Relaxed structures: amorphous SiO2/HfO2 with an oxide layer of 75% Yb and 25% P

Each slab has the added oxide between SiO2 below and HfO2 above. Learned potentials melted, quenched and relaxed it. DFT then relaxed only its middle, for up to 12 steps.

A slab (Hf24O110P2Si24Yb6), relaxed in r2SCAN:
166
Lattice="10.5 0 0 0 10.5 0 0 0 29" pbc="T T F"
O 7.008 1.477 5.12
O 7.602 4.289 5.153
O 7.91 9.407 5.206
O 3.692 1.853 5.321
O 3.615 4.779 5.421
O 8.846 6.849 5.379
O 2.352 7.379 5.496
O 5.194 10.15 5.524
O 0.074 8.82 5.729
O 2.514 9.981 5.823
Si 6.789 10.482 5.765
Si 7.038 2.917 5.89
Si 9.007 8.393 5.932
Si 7.943 5.652 6.026
Si 3.836 0.393 6.074
Si 3.943 3.288 6.075
Si 2.973 6.073 6.244
Si 1.629 8.667 6.217
O 6.534 6.389 6.338
O 5.534 3.272 6.431
O 1.665 5.462 6.995
O 8.116 2.613 7.056
O 4.109 6.675 7.249
O 2.869 3.189 7.305
O 8.678 5.124 7.39
O 6.96 10.434 7.386
O 8.649 8.45 7.53
O 0.127 3.354 7.608
O 3.984 0.674 7.68
Si 5.672 6.67 7.669
Si 1.584 4.051 7.773
O 1.655 8.47 7.843
Si 9.042 3.619 7.904
Si 7.398 9.168 8.306
O 6.181 8.06 8.365
O 5.913 5.393 8.637
Si 3.671 0.355 9.244
O 2.089 4.406 9.267
Si 1.621 8.543 9.418
O 8.813 3.862 9.529
O 7.862 9.745 9.707
O 2.452 9.897 9.69
O 10.465 5.733 9.764
O 2.277 7.116 9.875
O 3.385 1.769 10.002
Si 1.518 5.695 10.033
O 4.945 10.17 10.014
O 0.168 8.643 10.062
Si 5.854 4.89 10.193
O 5.509 3.288 10.267
Si 9.023 5.307 10.552
O 8.628 6.945 10.688
O 7.255 4.957 11.026
Si 4.368 2.449 11.075
O 4.642 5.623 11.064
Si 7.984 10.225 11.248
Si 9.742 8.01 11.254
O 8.191 1.292 11.407
O 1.93 5.239 11.548
Si 5.183 10.25 11.624
O 9.108 9.325 11.946
O 5.083 1.333 11.996
O 9.59 4.66 12.01
O 6.631 9.735 12.018
Si 3.493 5.054 12.06
Yb 8.022 3.133 12.182
O 3.699 3.448 12.156
O 0.112 7.29 12.377
O 4.136 9.429 12.532
Yb 0.743 5.68 13.302
O 3.199 5.67 13.503
O 2.38 0.673 13.561
Si 3.102 9.753 13.714
O 2.158 8.465 13.927
O 9.13 2.642 13.987
O 6.478 2.526 14.124
O 1.347 3.375 14.531
Si 10.262 3.365 14.896
O 5.506 4.744 14.952
P 5.669 3.272 15.177
O 9.859 4.926 15.171
O 7.283 7.891 15.331
O 3.657 9.891 15.349
Yb 2.219 1.453 15.398
Yb 3.333 5.052 15.446
O 1.504 6.262 15.517
Yb 8.032 1.549 15.6
O 4.216 2.782 15.612
O 8.837 10.014 15.585
Hf 2.074 8.253 15.875
P 7.609 9.118 16.037
O 10.086 2.387 16.196
O 3.946 6.955 16.201
O 1.173 10.192 16.168
O 6.513 10.222 16.173
O 6.433 2.941 16.523
O 0.147 7.946 16.741
Hf 0.044 5.926 16.899
Yb 4.576 10.072 17.316
O 1.16 4.237 17.442
Hf 10.145 9.939 17.38
O 8.171 8.812 17.529
O 3.247 1.43 17.601
O 8.571 1.294 17.768
O 3.855 4.761 17.817
O 2.989 8.501 17.805
O 9.07 4.726 17.873
Hf 4.779 2.847 18.002
Hf 4.547 6.845 18.053
Hf 10.133 2.889 18.218
O 0.563 1.076 18.351
O 5.633 1.026 18.5
O 6.384 6.201 18.564
O 5.561 8.577 18.566
O 1.049 6.391 18.791
O 0.213 9.142 19.116
O 6.306 3.357 19.194
Hf 2.193 4.75 19.194
Hf 7.666 4.877 19.293
Hf 7.384 8.229 19.311
Hf 2.221 1.373 19.386
Hf 7.362 1.411 19.356
Hf 1.86 8.236 19.439
O 3.541 2.995 19.743
O 1.013 3.163 19.685
O 8.736 2.999 19.825
O 3.412 6.564 19.783
O 8.551 6.649 19.885
O 3.031 10.084 19.863
O 8.091 10.057 19.862
O 2.152 1.33 21.477
O 7.402 1.313 21.477
O 2.153 4.824 21.47
O 7.402 4.814 21.471
O 2.152 8.332 21.474
O 7.402 8.316 21.475
O 4.682 1.321 21.67
O 9.931 1.323 21.672
O 4.681 4.821 21.666
O 9.931 4.821 21.672
O 4.681 8.324 21.668
O 9.929 8.326 21.674
Hf 3.566 3.072 21.956
Hf 8.817 3.07 21.958
Hf 3.57 6.573 21.952
Hf 8.819 6.57 21.957
Hf 3.565 10.073 21.959
Hf 8.815 10.073 21.961
Hf 0.902 1.326 23.064
Hf 6.151 1.316 23.061
Hf 0.907 4.823 23.059
Hf 6.154 4.816 23.056
Hf 0.904 8.326 23.061
Hf 6.152 8.316 23.059
O 2.2 3.079 23.432
O 7.446 3.065 23.429
O 2.203 6.576 23.425
O 7.451 6.56 23.429
O 2.197 10.077 23.434
O 7.446 10.061 23.435
O 5.005 3.069 23.483
O 10.256 3.075 23.488
O 5.009 6.57 23.48
O 10.262 6.575 23.483
O 5.004 10.069 23.487
O 10.255 10.078 23.49

A slab (Hf24O110P2Si24Yb6), relaxed in r2SCAN:
166
Lattice="10.5 0 0 0 10.5 0 0 0 30" pbc="T T F"
O 0.666 5.363 5.491
O 9.705 2.914 5.573
O 4.953 0.424 5.932
O 2.442 7.147 5.861
O 10.183 0.298 6
O 7.594 1.298 6.011
O 0.193 8.203 6.097
O 2.316 9.972 6.098
Si 9.18 1.547 6.35
Si 10.303 4.247 6.307
O 4.221 5.457 6.339
Si 0.956 6.766 6.314
O 5.508 2.968 6.467
Si 6.073 1.426 6.614
O 6.653 5.391 6.604
O 4.506 8.368 6.559
Si 0.749 9.684 6.563
Si 3.874 9.891 6.634
O 9.153 5.271 6.765
Si 3.725 6.947 6.797
Si 5.353 4.503 6.984
O 0.578 3.699 7.628
Si 7.882 5.614 7.61
O 9.308 1.839 7.948
O 0.909 6.389 7.913
O 6.154 0.969 8.179
O 0.769 9.697 8.196
O 3.804 10.355 8.198
O 7.91 7.113 8.26
O 3.369 6.848 8.393
O 5.13 4.514 8.605
Si 10.492 2.656 8.723
O 7.689 4.542 8.831
Si 4.909 0.551 9.148
O 1.204 1.643 9.101
Si 2.011 6.292 9.099
Si 0.812 0.124 9.48
Si 6.317 4.737 9.693
O 4.354 1.907 9.845
O 2.296 4.834 9.803
Si 7.644 7.258 9.87
O 7.343 8.837 9.923
O 9.771 0.11 9.984
O 9.892 3.293 10.109
O 6.343 6.275 10.215
O 1.37 7.114 10.384
O 5.324 10.174 10.444
O 1.746 10.24 10.733
O 6.199 3.612 10.827
O 8.756 6.924 10.962
Si 6.689 9.662 11.13
Si 4.931 2.638 11.17
Si 2.472 4.446 11.385
Si 9.359 0.271 11.516
O 7.763 0.332 11.605
Si 10.195 3.139 11.699
O 3.775 3.609 11.721
O 1.201 3.618 11.932
Si 1.554 7.016 12.018
O 10.009 1.596 12.149
O 2.605 5.807 12.271
O 10.184 9.543 12.305
Si 1.41 9.817 12.261
O 5.389 1.706 12.381
O 2.195 8.427 12.469
O 6.64 8.775 12.466
O 9.228 3.875 12.805
Yb 8.792 7.484 12.935
O 0.325 6.765 13.075
O 1.739 0.349 13.416
Yb 5.921 2.373 14.203
O 6.503 6.971 14.286
Si 9.428 4.171 14.398
O 6.157 4.444 14.5
O 8.419 5.533 14.542
Yb 6.542 9.378 14.529
O 8.559 8.691 14.7
O 0.379 4.587 14.84
O 4.897 0.285 14.994
O 7.449 0.959 14.976
P 6.851 5.686 14.967
O 1.313 8.332 15.25
Yb 1.202 10.29 15.289
O 8.848 3.016 15.417
Hf 1.102 6.425 15.38
O 4.118 2.53 15.465
Si 8.568 1.502 16.015
P 4.224 1.15 16.052
O 9.949 0.637 16.263
O 2.879 0.495 16.483
O 2.603 5.925 16.527
O 6.851 5.896 16.472
Yb 8.385 7.874 16.598
O 10.176 6.608 16.729
O 6.582 9.168 16.694
O 5.002 1.211 17.396
O 8.053 1.363 17.603
Hf 6.478 10.401 18.236
O 4.764 4.133 18.293
Hf 3.125 5.402 18.307
O 4.806 6.676 18.297
O 8.511 9.328 18.298
O 1.155 9.448 18.271
O 1.201 1.464 18.442
O 8.077 4.13 18.356
O 1.289 4.36 18.4
O 8.088 6.723 18.436
Hf 9.999 0.292 18.497
Yb 9.852 5.377 18.46
O 4.575 9.515 18.501
Hf 2.848 0.157 18.623
Hf 6.447 5.514 18.613
O 2.716 6.981 19.587
O 6.391 1.693 19.662
O 3.216 1.678 19.823
O 9.69 1.69 19.844
Hf 8.08 2.849 19.84
Hf 1.211 2.985 19.821
Hf 4.67 8.015 19.812
Hf 4.768 2.916 19.884
O 10.094 6.995 19.878
Hf 8.226 8.067 19.918
Hf 1.141 8.21 19.912
O 6.561 9.447 20.123
O 6.413 6.936 20.18
O 9.971 4.142 20.331
O 2.993 4.193 20.308
O 6.426 4.245 20.339
O 2.854 9.478 20.338
O 9.988 9.556 20.329
O 1.199 3.083 21.97
O 4.702 3.08 21.965
O 8.2 3.084 21.964
O 1.208 8.333 21.951
O 4.702 8.332 21.962
O 8.201 8.334 21.955
O 1.205 0.363 22.148
O 4.706 0.359 22.161
O 8.203 0.361 22.155
O 1.207 5.608 22.154
O 4.705 5.608 22.155
O 8.205 5.611 22.153
Hf 2.955 4.492 22.448
Hf 6.455 4.494 22.444
Hf 9.953 4.496 22.449
Hf 2.954 9.745 22.44
Hf 6.455 9.746 22.446
Hf 9.954 9.749 22.434
Hf 1.204 1.828 23.549
Hf 8.204 1.833 23.548
Hf 1.207 7.085 23.538
Hf 4.706 7.079 23.545
Hf 8.206 7.084 23.54
Hf 4.705 1.831 23.55
O 2.954 3.125 23.924
O 6.452 3.125 23.919
O 9.948 3.128 23.926
O 2.949 8.377 23.915
O 6.458 8.374 23.918
O 9.956 8.379 23.905
O 2.951 0.682 23.969
O 6.457 0.683 23.976
O 9.957 0.684 23.966
O 2.957 5.934 23.97
O 6.455 5.933 23.968
O 9.956 5.939 23.968

A slab (Hf24O110P2Si24Yb6), relaxed in r2SCAN:
166
Lattice="10.5 0 0 0 10.5 0 0 0 30" pbc="T T F"
O 6.724 8.22 5.432
O 9.567 7.525 5.454
O 1.742 6.793 5.909
O 4.538 7.1 5.953
Si 8.147 7.855 6.221
Si 0.199 6.823 6.432
Si 5.357 8.448 6.371
O 7.968 3.675 6.602
O 10.166 5.298 6.681
Si 3.17 6.574 6.682
O 4.016 9.436 6.713
O 6.979 1.038 6.894
O 5.403 3.307 6.882
O 3.407 5.007 6.933
O 8.493 9.266 7.003
O 7.877 6.436 7.066
Si 6.842 2.643 7.23
Si 8.683 5.002 7.288
O 6.141 8.973 7.728
Si 7.304 10.127 7.715
Si 4.506 4.257 7.849
O 0.11 7.643 7.834
O 3.148 7.397 8.086
Si 3.329 9.028 8.161
O 1.824 9.548 8.411
O 6.963 2.756 8.84
O 5.345 5.358 8.762
O 3.683 3.305 8.86
O 8.854 4.557 8.861
Si 0.592 8.653 8.998
O 7.638 0.006 9.242
O 9.391 1.949 9.487
O 4.172 9.455 9.477
O 10.077 9.801 9.481
Si 8.338 3.222 9.618
Si 9.041 0.418 9.941
O 1.091 7.694 10.195
Si 5.147 5.669 10.381
Si 3.474 3.138 10.506
O 4.296 7.038 10.65
Si 4.3 8.672 10.868
O 4.448 4.346 11.049
O 2.022 3.541 11.064
O 3.651 1.631 11.198
O 8.054 3.643 11.154
O 6.564 5.797 11.169
O 0.394 5.384 11.491
Si 0.545 6.993 11.542
O 9.09 0.605 11.56
O 5.684 9.105 11.583
O 3.062 9.421 11.621
O 9.528 7.615 11.678
O 1.196 0.643 11.786
Si 2.829 0.482 12.087
Si 7.436 4.795 12.119
Si 1.055 4.106 12.239
Si 10.327 1.327 12.345
O 10.424 2.928 12.419
O 1.477 7.352 12.807
O 8.465 5.686 13.015
O 6.468 3.954 13.146
Si 8.743 7.325 13.078
Si 5.805 8.631 13.135
O 7.263 7.931 13.299
O 4.553 7.729 13.518
O 2.893 0.311 13.69
O 1.692 4.465 13.707
O 10.19 0.747 13.849
Yb 1.03 9.266 13.882
Yb 3.069 6.397 14.223
O 9.574 8.179 14.173
O 5.956 9.805 14.241
P 5.928 4.124 14.609
O 5.081 5.35 14.721
O 5.012 2.884 14.869
O 2.451 8.322 15.032
Si 10.013 0.876 15.492
O 7.174 3.94 15.501
Yb 7.618 9.075 15.49
Yb 4.104 9.845 15.502
O 8.425 0.608 15.834
O 0.512 10.204 15.927
O 10.083 2.436 15.986
Yb 1.162 4.049 15.988
O 7.757 6.913 16.035
O 2.208 5.848 16.228
O 3.616 1.18 16.336
Si 4.501 2.489 16.438
O 9.8 5.339 16.639
Hf 7.906 2.531 16.828
O 9.901 7.853 16.808
O 6.085 9.614 16.843
P 8.977 6.653 16.869
Yb 1.575 7.86 16.905
O 3.537 3.684 16.999
O 5.952 2.271 17.206
O 3.295 9.096 17.361
O 1.073 3.799 18.25
O 8.449 3.644 18.35
O 4.387 6.275 18.436
O 8.565 6.435 18.392
O 8.171 1.131 18.483
Hf 2.925 5.015 18.5
O 1.215 6.32 18.627
Hf 6.497 10.25 18.648
O 1.123 0.984 18.68
O 1.046 8.997 18.723
O 8.245 9.099 18.65
O 4.64 0.635 18.9
Hf 9.983 4.891 18.934
Hf 2.811 10.215 18.884
Hf 9.905 10.145 19.108
O 3.15 3.402 19.793
O 6.136 8.644 19.81
Hf 1.281 2.376 20.071
Hf 8.098 2.422 20.149
O 6.351 3.353 20.113
Hf 4.694 7.243 20.116
Hf 8.058 7.588 20.104
Hf 4.791 2.187 20.205
Hf 1.203 7.571 20.218
O 3.075 8.639 20.151
O 10.007 3.445 20.338
O 9.872 8.672 20.489
O 6.566 0.886 20.587
O 9.855 0.933 20.608
O 2.874 6.089 20.585
O 9.908 6.154 20.564
O 6.494 6.304 20.628
O 2.831 1.007 20.651
O 1.173 2.083 22.243
O 4.684 2.084 22.241
O 8.178 2.09 22.241
O 1.181 7.332 22.236
O 4.676 7.335 22.238
O 8.176 7.337 22.235
O 1.178 4.803 22.432
O 4.677 4.805 22.428
O 8.177 4.81 22.436
O 1.176 10.055 22.433
O 4.677 10.057 22.437
O 8.176 10.06 22.432
Hf 2.926 0.669 22.724
Hf 6.427 0.675 22.725
Hf 9.926 0.675 22.724
Hf 2.928 5.921 22.719
Hf 6.426 5.924 22.718
Hf 9.929 5.922 22.718
Hf 1.177 3.336 23.826
Hf 4.678 3.338 23.823
Hf 8.177 3.337 23.827
Hf 1.176 8.583 23.822
Hf 4.676 8.584 23.824
Hf 8.176 8.588 23.82
O 2.929 2.041 24.193
O 6.431 2.043 24.201
O 9.924 2.042 24.201
O 2.928 4.483 24.249
O 6.425 4.486 24.247
O 9.928 4.485 24.25
O 2.927 7.288 24.194
O 6.426 7.292 24.193
O 9.929 7.291 24.19
O 9.925 9.732 24.249
O 2.923 9.731 24.252
O 6.427 9.733 24.25

A slab (Hf24O110P2Si24Yb6), relaxed in r2SCAN:
166
Lattice="10.5 0 0 0 10.5 0 0 0 29" pbc="T T F"
O 8.241 4.316 5.002
O 5.349 4.508 5.135
O 0.232 5.026 5.121
O 10.277 2.437 5.524
O 2.716 5.594 5.535
O 0.695 7.567 5.592
Si 9.689 3.949 5.708
Si 6.854 4.629 5.817
O 0.072 10.287 5.77
Si 1.188 6.043 5.939
O 8.18 1.117 5.964
O 2.595 9.152 5.951
Si 3.985 4.705 6.06
O 5.634 1.477 6.184
Si 9.772 1.103 6.322
O 3.477 3.138 6.299
O 6.851 6.189 6.327
Si 0.996 9.025 6.258
O 5.046 8.304 6.763
Si 7.044 1.832 6.879
Si 4.295 1.884 6.996
O 6.988 3.467 6.968
Si 3.743 9.258 7.1
O 3.729 0.395 7.313
O 9.613 4.097 7.335
O 4.532 5.652 7.311
Si 5.669 6.847 7.266
O 0.929 5.877 7.55
O 0.747 9.041 7.869
O 9.845 1.242 7.973
O 7.288 1.22 8.375
O 4.702 2.615 8.38
Si 10.188 5.199 8.373
O 3.22 8.6 8.493
O 8.946 6.193 8.658
O 6.398 7.083 8.691
Si 8.764 0.968 9.139
Si 1.729 8.904 9.162
O 2.306 3.063 9.276
Si 7.682 6.605 9.629
Si 3.811 2.795 9.718
O 0.132 4.477 9.726
O 9.074 9.975 9.679
O 1.239 7.676 10.106
O 1.626 10.268 10.051
O 4.248 1.236 10.186
O 8.48 2.017 10.329
Si 1.2 3.495 10.421
Yb 6.342 2.357 10.616
O 7.849 7.891 10.58
O 4.639 3.759 10.709
O 7.593 5.309 10.69
O 0.558 2.05 10.867
Si 8.664 9.195 11.098
Si 1.325 0.66 11.388
O 2.031 4.067 11.604
Si 4.173 0.622 11.715
Si 0.901 7.713 11.714
O 4.347 9.538 11.688
O 9.913 8.428 11.913
O 8.038 10.305 12.042
Si 8.086 4.649 12.117
O 2.686 1.054 12.163
O 3.803 7.028 12.23
O 5.394 1.443 12.347
Yb 9.207 1.76 12.418
O 7.172 3.296 12.352
O 9.565 4.081 12.416
O 1.913 8.81 12.391
O 0.236 0.277 12.48
O 0.929 6.365 12.517
Yb 3.43 5.09 12.629
Si 3.533 8.525 12.683
O 7.916 5.725 13.384
O 5.495 5.317 13.607
Yb 5.826 2.716 14.081
O 3.711 3.227 14.133
Yb 10.408 5.405 14.189
O 3.846 9.026 14.194
Yb 10.186 9.426 14.167
O 9.159 0.965 14.366
P 6.726 5.524 14.471
O 2.102 4.965 14.565
O 6.493 1.01 14.929
O 9.78 7.277 15.137
O 6.98 4.212 15.197
O 1.42 9.378 15.199
P 3.076 4.026 15.3
Si 7.943 0.554 15.375
O 6.86 6.762 15.362
O 8.284 9.422 15.457
Si 2.969 9.229 15.572
O 9.695 4.179 15.733
O 4.237 4.802 15.977
O 3.486 0.053 16.386
O 2.571 3.205 16.466
Hf 8.379 7.606 16.463
O 3.337 7.905 16.486
O 8.256 1.21 16.821
Hf 9.578 4.184 17.595
O 5.457 2.212 17.825
O 0.054 9.367 17.845
Hf 4.216 3.96 17.868
O 0.485 5.495 17.857
O 5.566 5.708 17.903
O 8.292 6.033 17.874
O 10.39 2.199 18.093
Hf 4.17 7.295 18.104
O 7.92 8.899 18.081
Hf 9.293 0.348 18.227
Hf 4.035 0.647 18.151
O 4.997 9.22 18.216
O 3.161 5.439 18.615
O 3.096 2.532 18.794
O 7.908 3.709 18.937
O 2.414 0.199 19.196
O 2.59 7.734 19.243
Hf 6.901 5.553 19.285
Hf 1.138 9.128 19.436
Hf 6.56 9.33 19.439
O 7.774 0.585 19.526
Hf 1.307 2.095 19.495
Hf 6.63 2.252 19.478
Hf 1.401 5.857 19.489
O 5.898 7.391 19.835
O 5.316 0.549 19.895
O 5.493 3.984 19.852
O 0.043 0.43 19.956
O 0.642 3.962 19.972
O 0.144 7.41 19.96
O 3.696 2.204 21.515
O 8.945 2.197 21.515
O 3.695 5.699 21.514
O 8.944 5.701 21.514
O 3.694 9.197 21.513
O 8.944 9.2 21.515
O 0.975 2.198 21.711
O 6.224 2.199 21.712
O 0.973 5.694 21.711
O 6.223 5.7 21.71
O 0.971 9.197 21.711
O 6.224 9.2 21.711
Hf 5.112 0.448 21.995
Hf 10.36 0.449 21.997
Hf 5.11 3.949 21.998
Hf 10.36 3.946 21.998
Hf 5.11 7.45 21.997
Hf 10.359 7.446 21.997
Hf 2.448 2.198 23.101
Hf 7.697 2.198 23.101
Hf 2.447 5.696 23.101
Hf 7.696 5.699 23.1
Hf 2.446 9.197 23.098
Hf 7.698 9.199 23.102
O 1.303 0.448 23.524
O 3.744 0.45 23.466
O 6.552 0.448 23.526
O 8.995 0.452 23.473
O 1.301 3.946 23.527
O 8.991 3.949 23.469
O 3.744 3.951 23.473
O 6.55 3.95 23.525
O 1.303 7.446 23.521
O 3.745 7.448 23.471
O 8.995 7.449 23.473
O 6.553 7.451 23.524

A slab (Hf24O110P2Si24Yb6), relaxed in r2SCAN:
166
Lattice="10.5 0 0 0 10.5 0 0 0 30" pbc="T T F"
O 6.974 1.133 5.486
O 1.548 0.157 5.71
O 4.211 0.313 5.667
O 9.504 0.503 5.676
O 8.792 3.213 5.676
Si 8.408 1.641 6.075
O 10.424 8.464 6.204
Si 5.689 0.572 6.337
O 9.564 5.928 6.324
Si 2.854 0.858 6.382
Si 0.152 10.073 6.37
O 3.076 2.492 6.457
Si 8.686 4.574 6.621
O 7.142 5.053 6.603
O 6.045 9.573 6.831
Si 9.586 7.378 7.101
O 4.683 4.481 7.22
O 8.088 7.968 7.2
O 5.433 1.809 7.373
Si 4.251 2.934 7.519
O 8.391 1.663 7.709
Si 5.97 5.375 7.666
O 5.741 6.997 7.745
Si 6.633 8.383 7.744
O 2.651 0.529 7.993
O 0.504 2.255 8.048
O 0.215 10.229 8.005
O 9.149 4.119 8.115
Si 9.465 2.589 8.511
Si 1.196 0.878 8.626
O 10.138 7.206 8.634
O 3.826 2.789 9.059
O 6.43 4.784 9.102
O 6.766 9.087 9.186
O 5.254 0.663 10.122
O 9.337 2.293 10.108
O 0.943 0.72 10.226
O 8.187 6.605 10.193
Si 9.84 6.77 10.167
Si 4.488 2.073 10.405
Si 5.913 9.673 10.427
Si 6.997 5.542 10.457
O 10.469 5.362 10.601
O 2.99 6.711 10.875
O 4.766 8.704 10.971
Si 10.277 1.422 11.1
O 3.172 1.773 11.327
O 5.32 3.23 11.254
O 7.714 4.303 11.317
O 5.797 6.034 11.347
O 10.374 7.888 11.299
O 7.119 9.657 11.509
Si 3.564 7.922 11.737
O 6.955 1.617 11.953
O 0.608 2.518 12.028
Yb 4.002 5.231 11.972
O 9.373 0.5 12.069
Si 6.838 3.203 12.208
O 2.642 9.223 12.22
Yb 9.815 4.538 12.334
Si 7.772 0.307 12.391
Si 2.218 2.374 12.484
Si 10.45 7.655 12.931
O 2.674 3.797 12.975
O 8.386 3.089 13.172
O 9.355 6.443 13.176
O 3.88 7.09 13.174
O 4.615 0.075 13.502
O 2.095 1.041 13.513
Si 3.045 10.159 13.474
O 6.016 3.858 13.557
O 1.163 6.882 13.783
O 10.135 8.905 13.926
O 7.314 10.445 13.912
Si 5.834 9.95 14.388
O 7.427 5.679 14.644
Si 8.945 2.963 14.703
O 5.649 8.404 14.659
O 10.003 4.201 14.762
O 2.534 9.426 14.828
P 6.593 4.431 14.914
Yb 0.487 0.102 14.954
O 9.552 1.553 14.992
Yb 2.823 7.337 15.058
Yb 9.829 6.217 15.295
O 7.538 3.338 15.542
O 5.489 4.813 15.845
O 5.678 0.234 15.877
Yb 6.356 7.046 16.058
O 1.089 6.842 16.587
O 1.161 0.873 16.772
O 7.308 8.986 16.752
O 4.337 6.973 16.859
O 8.377 6.492 16.966
P 6.698 10.33 16.967
O 7.731 0.923 17.104
O 5.846 10.334 18.299
Hf 1.226 1.441 18.534
Hf 1.106 7.142 18.52
O 9.884 2.942 18.613
O 9.892 8.3 18.628
O 2.997 0.347 18.666
O 9.922 0.444 18.747
O 2.981 2.822 18.676
O 2.795 8.275 18.653
O 6.361 2.544 18.817
Hf 4.323 6.916 18.802
O 6.353 7.572 18.817
Hf 8.335 1.619 18.878
Hf 8.376 6.911 18.852
Hf 4.576 1.462 19.083
O 2.508 5.782 19.191
O 10.229 5.84 19.287
O 4.872 5.16 19.73
O 7.884 5.19 19.82
O 7.907 0.07 20.13
Hf 2.976 4.119 20.141
Hf 6.381 3.972 20.216
Hf 9.803 4.141 20.171
Hf 6.34 9.235 20.174
Hf 2.824 9.539 20.229
Hf 9.92 9.56 20.203
O 1.173 0.221 20.371
O 4.727 0.104 20.519
O 1.137 3.285 20.626
O 4.554 8.07 20.632
O 1.101 8.175 20.649
O 4.587 2.814 20.708
O 8.198 2.821 20.682
O 8.149 8.113 20.662
O 2.869 4.054 22.314
O 6.38 4.052 22.317
O 9.877 4.054 22.317
O 2.872 9.302 22.309
O 6.38 9.302 22.311
O 9.875 9.303 22.31
O 2.871 1.525 22.509
O 6.377 1.524 22.506
O 9.873 1.526 22.511
O 2.875 6.774 22.509
O 6.373 6.773 22.505
O 9.872 6.773 22.509
Hf 1.122 2.641 22.8
Hf 4.624 2.639 22.793
Hf 8.125 2.643 22.798
Hf 1.122 7.888 22.791
Hf 4.625 7.889 22.794
Hf 8.124 7.89 22.792
Hf 2.872 0.05 23.895
Hf 6.375 0.054 23.896
Hf 9.873 0.05 23.897
Hf 2.872 5.303 23.901
Hf 6.373 5.305 23.9
Hf 9.873 5.303 23.902
O 1.122 1.196 24.326
O 4.624 1.198 24.318
O 8.123 1.2 24.325
O 1.125 4.007 24.276
O 4.62 4.008 24.264
O 8.128 4.008 24.275
O 1.122 6.45 24.323
O 4.625 6.45 24.326
O 8.119 6.452 24.323
O 1.126 9.254 24.266
O 4.625 9.257 24.264
O 8.127 9.257 24.267
